Relaxed structures from a DFT study of Mo(CO)6 adsorbed on fluorinated β-Ga2O3(010), with 2.9 terminal F and 8.7 bridging F per nm²

They can include metastable forms and reference structures, such as a clean host or a free molecule. Learned potentials proposed many of the starting structures, and made any amorphous part.

A slab (C6F32Ga48MoO62), relaxed in r2SCAN+rVV10 with the first 48 atoms held:
149
Lattice="11.595 0 0 -2.9132 11.8541 0 0 0 31" pbc="T T F"
F 0.421 1.846 5.002
F 6.207 1.847 5.006
F 2.45 10.017 5.001
F 8.243 10.016 5
F 1.438 5.93 5.186
F 7.235 5.929 5.186
F 4.337 5.929 5.371
F 10.134 5.93 5.371
Ga 0.072 5.023 6.224
Ga 5.868 5.022 6.224
Ga 2.802 6.839 6.224
Ga 8.6 6.838 6.224
F 1.545 0.019 6.572
F 7.342 0.02 6.572
Ga 1.179 1.976 6.566
Ga 6.975 1.976 6.567
O 1.456 3.825 6.609
F 4.438 3.794 6.647
O 7.253 3.825 6.608
F 10.237 3.793 6.646
O 1.418 8.035 6.608
O 7.216 8.034 6.609
F -1.565 8.067 6.646
F 4.232 8.066 6.645
Ga 1.692 9.885 6.566
Ga 7.489 9.884 6.566
F 1.327 11.842 6.574
F 7.125 11.844 6.573
O 0.003 5.939 7.832
O 2.871 5.923 7.832
O 5.801 5.938 7.832
O 8.669 5.922 7.832
O 2.711 2.022 7.922
O 8.508 2.022 7.923
Ga 2.882 4.02 7.894
Ga 8.68 4.019 7.893
Ga -0.009 7.841 7.893
Ga 5.79 7.84 7.894
O 0.161 9.838 7.921
O 5.959 9.839 7.92
Ga 4.268 1.071 8.055
Ga 10.066 1.071 8.054
O 0.104 1.823 8.086
O 5.9 1.823 8.087
O 2.77 10.037 8.085
O 8.567 10.038 8.085
Ga -1.396 10.79 8.053
Ga 4.402 10.79 8.053
Ga -0.034 4.854 9.328
Ga 5.766 4.85 9.324
Ga 2.909 7.008 9.328
Ga 8.704 7.01 9.323
O 4.157 3.975 9.377
O 9.957 3.971 9.375
O -1.283 7.887 9.376
O 4.514 7.888 9.376
O 7.338 3.849 9.468
O 1.54 3.851 9.473
O 1.335 8.01 9.473
O 7.131 8.012 9.467
O 4.262 0.059 9.588
O 10.063 0.061 9.586
Ga 1.342 1.861 9.561
Ga 7.141 1.859 9.558
Ga 1.533 10 9.561
Ga 7.328 10.002 9.557
O -1.388 11.802 9.587
O 4.405 11.8 9.586
Ga 2.988 4.083 10.895
Ga 8.786 4.077 10.896
O 0.066 5.867 10.876
O 5.863 5.87 10.867
O 2.809 5.995 10.877
O 8.607 5.99 10.866
Ga -0.113 7.778 10.893
Ga 5.683 7.783 10.898
O 2.794 2.09 10.989
O 8.59 2.081 10.978
O 0.081 9.772 10.989
O 5.879 9.779 10.978
Ga 4.364 1.081 11.128
Ga 10.163 1.084 11.126
O 0.174 1.962 11.079
O 5.967 1.962 11.072
O 2.702 9.898 11.08
O 8.502 9.899 11.071
Ga -1.49 10.779 11.127
Ga 4.307 10.777 11.126
O 4.228 4.118 12.374
O 10.015 4.108 12.374
Ga 0.05 4.857 12.416
Ga 5.863 4.864 12.403
Ga 2.825 7.004 12.417
Ga 8.607 6.997 12.401
O -1.354 7.745 12.371
O 4.457 7.75 12.379
Ga 7.249 1.918 12.548
O 1.614 3.91 12.543
O 7.416 3.907 12.512
O 1.261 7.951 12.542
O 7.054 7.954 12.51
Ga 7.22 9.943 12.547
O 1.471 0.016 12.619
O 7.252 0.018 12.614
Ga 1.454 1.919 12.559
Ga 1.422 9.942 12.559
O 1.405 11.846 12.62
O 7.217 11.843 12.614
F -0.094 2.117 13.807
F 5.681 2.132 13.787
O 8.683 2.092 13.835
F 2.969 9.742 13.809
F 8.791 9.732 13.782
O 5.785 9.768 13.833
O 2.875 2.116 13.863
Ga 8.932 3.937 13.906
Ga 3.156 3.961 13.891
F 2.775 5.902 13.889
F 8.592 5.9 13.883
F 0.098 5.961 13.888
F 5.886 5.959 13.886
Ga -0.282 7.901 13.887
Ga 5.541 7.922 13.912
O 0.001 9.745 13.864
Ga 4.258 0.911 14.221
Ga 10.065 0.901 14.218
Ga -1.382 10.951 14.22
Ga 4.406 10.959 14.218
F 5.794 0.017 15.092
F 8.677 11.843 15.092
F 2.895 0.004 15.27
F 8.692 0.003 15.273
F 9.945 4.08 15.344
F 3.953 4.106 15.448
F -1.089 7.758 15.442
F 4.546 7.775 15.36
O 7.336 7.95 15.432
O 7.157 3.929 15.465
C 7.195 4.614 16.394
C 7.367 7.273 16.369
O -1.055 5.707 17.801
C 9.408 5.791 17.808
Mo 7.34 5.956 17.875
C 5.275 6.126 17.957
O 4.144 6.216 18.016
C 7.268 4.466 19.325
C 7.545 7.479 19.277
O 7.667 8.338 20.013
O 7.23 3.626 20.093

A slab (C6F32Ga48MoO62), relaxed in r2SCAN+rVV10 with the first 48 atoms held:
149
Lattice="11.595 0 0 -2.9132 11.8541 0 0 0 31" pbc="T T F"
F 0.421 1.846 5.002
F 6.207 1.847 5.006
F 2.45 10.017 5.001
F 8.243 10.016 5
F 1.438 5.93 5.186
F 7.235 5.929 5.186
F 4.337 5.929 5.371
F 10.134 5.93 5.371
Ga 0.072 5.023 6.224
Ga 5.868 5.022 6.224
Ga 2.802 6.839 6.224
Ga 8.6 6.838 6.224
F 1.545 0.019 6.572
F 7.342 0.02 6.572
Ga 1.179 1.976 6.566
Ga 6.975 1.976 6.567
O 1.456 3.825 6.609
F 4.438 3.794 6.647
O 7.253 3.825 6.608
F 10.237 3.793 6.646
O 1.418 8.035 6.608
O 7.216 8.034 6.609
F -1.565 8.067 6.646
F 4.232 8.066 6.645
Ga 1.692 9.885 6.566
Ga 7.489 9.884 6.566
F 1.327 11.842 6.574
F 7.125 11.844 6.573
O 0.003 5.939 7.832
O 2.871 5.923 7.832
O 5.801 5.938 7.832
O 8.669 5.922 7.832
O 2.711 2.022 7.922
O 8.508 2.022 7.923
Ga 2.882 4.02 7.894
Ga 8.68 4.019 7.893
Ga -0.009 7.841 7.893
Ga 5.79 7.84 7.894
O 0.161 9.838 7.921
O 5.959 9.839 7.92
Ga 4.268 1.071 8.055
Ga 10.066 1.071 8.054
O 0.104 1.823 8.086
O 5.9 1.823 8.087
O 2.77 10.037 8.085
O 8.567 10.038 8.085
Ga -1.396 10.79 8.053
Ga 4.402 10.79 8.053
Ga -0.032 4.85 9.323
Ga 5.763 4.853 9.328
Ga 2.906 7.011 9.323
Ga 8.706 7.007 9.328
O 4.158 3.972 9.376
O 9.955 3.974 9.376
O -1.285 7.889 9.376
O 4.514 7.887 9.376
O 1.54 3.849 9.468
O 7.337 3.851 9.473
O 1.334 8.012 9.467
O 7.132 8.01 9.473
O 4.266 0.06 9.587
O 10.059 0.059 9.588
Ga 1.344 1.859 9.557
Ga 7.139 1.861 9.561
Ga 1.53 10.001 9.557
Ga 7.33 10 9.561
O -1.392 11.8 9.586
O 4.409 11.801 9.587
Ga 2.988 4.078 10.897
Ga 8.785 4.083 10.894
O 0.065 5.87 10.866
O 5.863 5.867 10.877
O 2.809 5.991 10.866
O 8.606 5.994 10.876
Ga -0.115 7.783 10.897
Ga 5.684 7.778 10.895
O 2.792 2.081 10.978
O 8.591 2.089 10.99
O 0.082 9.779 10.978
O 5.878 9.771 10.989
Ga 4.365 1.083 11.127
Ga 10.162 1.081 11.127
O 0.169 1.962 11.072
O 5.971 1.962 11.08
O 2.705 9.898 11.072
O 8.498 9.899 11.079
Ga -1.491 10.777 11.126
Ga 4.307 10.779 11.127
O 4.216 4.109 12.376
O 10.025 4.117 12.372
Ga 0.065 4.864 12.402
Ga 5.846 4.857 12.417
Ga 2.808 6.997 12.402
Ga 8.621 7.004 12.416
O 4.443 7.744 12.373
O -1.343 7.751 12.376
Ga 1.451 1.918 12.547
O 1.618 3.907 12.511
O 7.41 3.91 12.542
O 1.255 7.954 12.511
O 7.058 7.951 12.542
Ga 1.422 9.943 12.547
O 1.455 0.018 12.614
O 7.268 0.015 12.619
Ga 7.25 1.919 12.559
Ga 7.219 9.942 12.559
O 1.42 11.842 12.614
O 7.202 11.845 12.619
F -0.118 2.13 13.784
O 2.886 2.093 13.834
F 5.703 2.118 13.809
F 2.992 9.73 13.784
F 8.766 9.742 13.808
O -0.013 9.768 13.834
O 8.671 2.116 13.863
Ga 3.132 3.938 13.909
Ga 8.953 3.96 13.889
F 2.79 5.901 13.884
F 8.572 5.901 13.889
F 0.084 5.959 13.884
F 5.896 5.96 13.889
Ga -0.259 7.923 13.909
Ga 5.514 7.9 13.889
O 5.797 9.745 13.864
Ga 4.266 0.901 14.218
Ga 10.055 0.91 14.221
Ga -1.393 10.96 14.218
Ga 4.414 10.95 14.221
F -0.003 0.018 15.092
F 2.879 11.842 15.092
F 2.895 0.003 15.273
F 8.692 0.003 15.27
O 1.346 3.918 15.447
F 4.135 4.083 15.352
F 9.755 4.105 15.445
F -1.262 7.777 15.352
F 4.713 7.756 15.445
O 1.528 7.942 15.445
C 1.351 4.6 16.381
C 1.524 7.259 16.377
O 4.639 5.673 17.9
C 3.507 5.761 17.876
Mo 1.44 5.931 17.873
C -0.628 6.096 17.882
O 9.835 6.18 17.906
C 1.308 4.431 19.308
C 1.589 7.444 19.293
O 1.679 8.298 20.04
O 1.235 3.586 20.067

A slab (C6F32Ga48MoO62), relaxed in r2SCAN+rVV10 with the first 48 atoms held:
149
Lattice="11.595 0 0 -2.9132 11.8541 0 0 0 31" pbc="T T F"
F 0.421 1.846 5.002
F 6.207 1.847 5.006
F 2.45 10.017 5.001
F 8.243 10.016 5
F 1.438 5.93 5.186
F 7.235 5.929 5.186
F 4.337 5.929 5.371
F 10.134 5.93 5.371
Ga 0.072 5.023 6.224
Ga 5.868 5.022 6.224
Ga 2.802 6.839 6.224
Ga 8.6 6.838 6.224
F 1.545 0.019 6.572
F 7.342 0.02 6.572
Ga 1.179 1.976 6.566
Ga 6.975 1.976 6.567
O 1.456 3.825 6.609
F 4.438 3.794 6.647
O 7.253 3.825 6.608
F 10.237 3.793 6.646
O 1.418 8.035 6.608
O 7.216 8.034 6.609
F -1.565 8.067 6.646
F 4.232 8.066 6.645
Ga 1.692 9.885 6.566
Ga 7.489 9.884 6.566
F 1.327 11.842 6.574
F 7.125 11.844 6.573
O 0.003 5.939 7.832
O 2.871 5.923 7.832
O 5.801 5.938 7.832
O 8.669 5.922 7.832
O 2.711 2.022 7.922
O 8.508 2.022 7.923
Ga 2.882 4.02 7.894
Ga 8.68 4.019 7.893
Ga -0.009 7.841 7.893
Ga 5.79 7.84 7.894
O 0.161 9.838 7.921
O 5.959 9.839 7.92
Ga 4.268 1.071 8.055
Ga 10.066 1.071 8.054
O 0.104 1.823 8.086
O 5.9 1.823 8.087
O 2.77 10.037 8.085
O 8.567 10.038 8.085
Ga -1.396 10.79 8.053
Ga 4.402 10.79 8.053
Ga 5.764 4.845 9.316
Ga -0.036 4.851 9.325
Ga 2.908 7.013 9.318
Ga 8.708 7.011 9.321
O 4.159 3.966 9.372
O 9.954 3.971 9.375
O -1.282 7.892 9.375
O 4.511 7.896 9.373
O 1.54 3.848 9.471
O 7.334 3.843 9.469
O 1.339 8.018 9.471
O 7.133 8.012 9.469
O 4.267 0.072 9.604
O 10.066 0.059 9.587
Ga 1.343 1.858 9.562
Ga 7.134 1.856 9.567
Ga 1.532 10.013 9.565
Ga 7.329 10.002 9.558
O -1.391 11.801 9.584
O 4.409 11.8 9.585
Ga 2.988 4.074 10.886
Ga 8.782 4.071 10.898
O 0.068 5.872 10.866
O 5.857 5.871 10.854
O 2.817 5.989 10.858
O 8.603 5.987 10.86
Ga -0.105 7.788 10.892
Ga 5.684 7.782 10.887
O 2.794 2.081 10.996
O 8.591 2.077 10.983
O 0.086 9.785 10.984
O 5.881 9.774 10.983
Ga 10.166 1.083 11.127
O 0.175 1.964 11.079
O 5.969 1.954 11.095
O 2.697 9.922 11.088
O 8.501 9.894 11.076
Ga -1.49 10.777 11.121
Ga 4.312 10.783 11.128
Ga 4.364 1.072 11.171
O 4.228 4.101 12.364
O 10.017 4.111 12.37
Ga 5.865 4.842 12.374
Ga 0.05 4.86 12.402
Ga 2.813 7.013 12.381
Ga 8.616 6.994 12.391
O -1.351 7.749 12.362
O 4.45 7.755 12.368
O 1.616 3.919 12.528
O 7.425 3.907 12.503
O 7.06 7.946 12.528
O 1.257 7.957 12.516
O 1.458 0.007 12.612
O 7.276 0.011 12.62
Ga 1.456 1.911 12.563
Ga 7.254 1.914 12.567
Ga 7.221 9.946 12.55
Ga 1.428 9.964 12.577
O 7.213 11.846 12.616
O 4.33 0.016 12.696
F -0.093 2.125 13.795
F 5.707 2.127 13.849
F 5.878 5.944 13.84
O -0.005 9.738 13.84
F 2.995 9.685 13.792
O 5.805 9.744 13.849
F 8.771 9.702 13.81
O 2.86 2.129 13.875
O 8.675 2.113 13.863
Ga 3.13 3.974 13.865
Ga 8.953 3.962 13.917
F 2.787 5.937 13.866
F 8.625 5.925 13.884
F 0.112 5.956 13.874
Ga -0.272 7.896 13.877
Ga 5.541 7.896 13.876
Ga 10.064 0.913 14.221
Ga -1.405 10.928 14.207
Ga 4.429 10.939 14.22
Ga 4.244 0.94 14.329
F 2.97 11.789 15.1
F 8.653 11.845 15.078
F 8.719 0.001 15.27
F 9.985 4.049 15.344
F -0.106 11.817 15.26
F 3.889 4.208 15.434
O 7.228 4.207 15.379
F 4.935 7.715 15.508
F -1.013 7.758 15.457
O 4.377 1.638 16.372
C 6.873 3.992 16.452
C 4.991 2.283 17.114
C 4.723 4.965 18.132
O 3.948 5.791 18.079
Mo 6.149 3.448 18.239
O 8.355 1.139 18.325
C 7.567 1.962 18.314
C 7.461 4.752 19.218
O 8.189 5.468 19.713
C 5.318 2.753 20.018
O 4.85 2.343 20.971

A slab (C6F32Ga48MoO62), relaxed in r2SCAN+rVV10 with the first 48 atoms held:
149
Lattice="11.595 0 0 -2.9132 11.8541 0 0 0 31" pbc="T T F"
F 0.421 1.846 5.002
F 6.207 1.847 5.006
F 2.45 10.017 5.001
F 8.243 10.016 5
F 1.438 5.93 5.186
F 7.235 5.929 5.186
F 4.337 5.929 5.371
F 10.134 5.93 5.371
Ga 0.072 5.023 6.224
Ga 5.868 5.022 6.224
Ga 2.802 6.839 6.224
Ga 8.6 6.838 6.224
F 1.545 0.019 6.572
F 7.342 0.02 6.572
Ga 1.179 1.976 6.566
Ga 6.975 1.976 6.567
O 1.456 3.825 6.609
F 4.438 3.794 6.647
O 7.253 3.825 6.608
F 10.237 3.793 6.646
O 1.418 8.035 6.608
O 7.216 8.034 6.609
F -1.565 8.067 6.646
F 4.232 8.066 6.645
Ga 1.692 9.885 6.566
Ga 7.489 9.884 6.566
F 1.327 11.842 6.574
F 7.125 11.844 6.573
O 0.003 5.939 7.832
O 2.871 5.923 7.832
O 5.801 5.938 7.832
O 8.669 5.922 7.832
O 2.711 2.022 7.922
O 8.508 2.022 7.923
Ga 2.882 4.02 7.894
Ga 8.68 4.019 7.893
Ga -0.009 7.841 7.893
Ga 5.79 7.84 7.894
O 0.161 9.838 7.921
O 5.959 9.839 7.92
Ga 4.268 1.071 8.055
Ga 10.066 1.071 8.054
O 0.104 1.823 8.086
O 5.9 1.823 8.087
O 2.77 10.037 8.085
O 8.567 10.038 8.085
Ga -1.396 10.79 8.053
Ga 4.402 10.79 8.053
Ga 5.764 4.848 9.323
Ga -0.034 4.85 9.322
Ga 2.905 7.015 9.318
Ga 8.709 7.009 9.323
O 4.159 3.969 9.372
O 9.957 3.969 9.374
O -1.284 7.895 9.374
O 4.513 7.89 9.374
O 1.54 3.848 9.47
O 7.335 3.845 9.472
O 1.335 8.02 9.47
O 7.134 8.009 9.469
O 4.267 0.072 9.603
O 10.064 0.059 9.587
Ga 1.343 1.858 9.563
Ga 7.134 1.856 9.565
Ga 1.529 10.013 9.563
Ga 7.33 10.001 9.559
O -1.392 11.802 9.584
O 4.41 11.799 9.585
Ga 2.988 4.078 10.888
Ga 8.785 4.07 10.892
O 0.059 5.878 10.859
O 5.867 5.864 10.867
O 2.806 5.993 10.857
O 8.609 5.983 10.863
Ga -0.112 7.795 10.893
Ga 5.688 7.776 10.888
O 2.794 2.081 10.996
O 8.591 2.082 10.985
O 0.083 9.79 10.985
O 5.88 9.768 10.981
Ga 10.165 1.082 11.128
O 0.174 1.963 11.081
O 5.971 1.954 11.09
O 2.694 9.92 11.085
O 8.502 9.895 11.077
Ga -1.493 10.783 11.125
Ga 4.312 10.777 11.125
Ga 4.364 1.074 11.169
O 4.219 4.116 12.366
O 10.024 4.108 12.37
Ga 0.058 4.863 12.387
Ga 5.855 4.853 12.404
Ga 2.806 7.018 12.382
Ga 8.613 6.99 12.396
O 4.451 7.736 12.364
O -1.361 7.762 12.365
O 1.616 3.917 12.508
O 7.417 3.908 12.538
O 7.059 7.944 12.527
O 1.247 7.96 12.515
O 1.455 0.015 12.617
O 7.279 0 12.617
Ga 1.459 1.917 12.565
Ga 7.249 1.902 12.565
Ga 7.222 9.938 12.551
Ga 1.427 9.972 12.575
O 7.214 11.838 12.613
O 4.327 0.024 12.696
F -0.114 2.133 13.798
F 5.722 2.126 13.824
O 8.677 2.103 13.847
F 2.993 9.675 13.774
F 8.773 9.713 13.819
O -0.005 9.752 13.842
O 2.862 2.136 13.886
Ga 3.115 3.989 13.873
Ga 8.946 3.951 13.884
F 2.745 5.941 13.866
F 5.914 5.948 13.877
F 8.602 5.915 13.885
F 0.06 5.957 13.857
Ga -0.273 7.908 13.875
Ga 5.526 7.889 13.882
O 5.808 9.734 13.85
Ga 10.054 0.898 14.217
Ga -1.4 10.94 14.213
Ga 4.426 10.924 14.219
Ga 4.27 0.956 14.33
F 11.572 0.008 15.082
F 2.96 11.773 15.079
F 4.047 4.239 15.348
F -0.109 11.837 15.279
F 5.807 11.842 15.265
O 1.164 4.038 15.535
F 9.661 4.079 15.478
F -0.954 7.761 15.479
F 4.778 7.751 15.456
O 4.48 1.698 16.338
C 1.488 3.619 16.552
C 3.696 2.13 17.081
O 0.708 0.12 17.996
C 1.254 1.115 18.1
Mo 2.29 2.885 18.267
C 3.376 4.649 18.384
O 3.983 5.608 18.424
C 0.73 3.712 19.395
C 3.248 2.177 19.962
O -0.127 4.162 19.989
O 3.798 1.785 20.878
